Relaxed structures: Bi4Se3

In Bi4Se3, every Se atom was replaced by S or Te. Each began in the structure of Bi4Se3, and the atoms and the lattice relaxed within its symmetry.

Bi4Te3 (R-3m), held on the lattice of Bi4Se3, relaxed in r2SCAN+D3(BJ) (VASP):
{"group": "R-3m", "cell": {"a": 4.263, "c": 82.213}, "sites": [["Bi", "6c", 0, 0, 0.0345], ["Bi", "6c", 0, 0, 0.2501], ["Bi", "6c", 0, 0, 0.3194], ["Bi", "6c", 0, 0, 0.4646], ["Te", "6c", 0, 0, 0.1071], ["Te", "6c", 0, 0, 0.1812], ["Te", "6c", 0, 0, 0.3954]]}

Bi4Te3 (R-3m), held on the lattice of Bi4Se3, relaxed in rev-vdW-DF2 (VASP):
{"group": "R-3m", "cell": {"a": 4.299, "c": 80.813}, "sites": [["Bi", "6c", 0, 0, 0.0347], ["Bi", "6c", 0, 0, 0.2501], ["Bi", "6c", 0, 0, 0.3197], ["Bi", "6c", 0, 0, 0.4648], ["Te", "6c", 0, 0, 0.1072], ["Te", "6c", 0, 0, 0.1806], ["Te", "6c", 0, 0, 0.395]]}
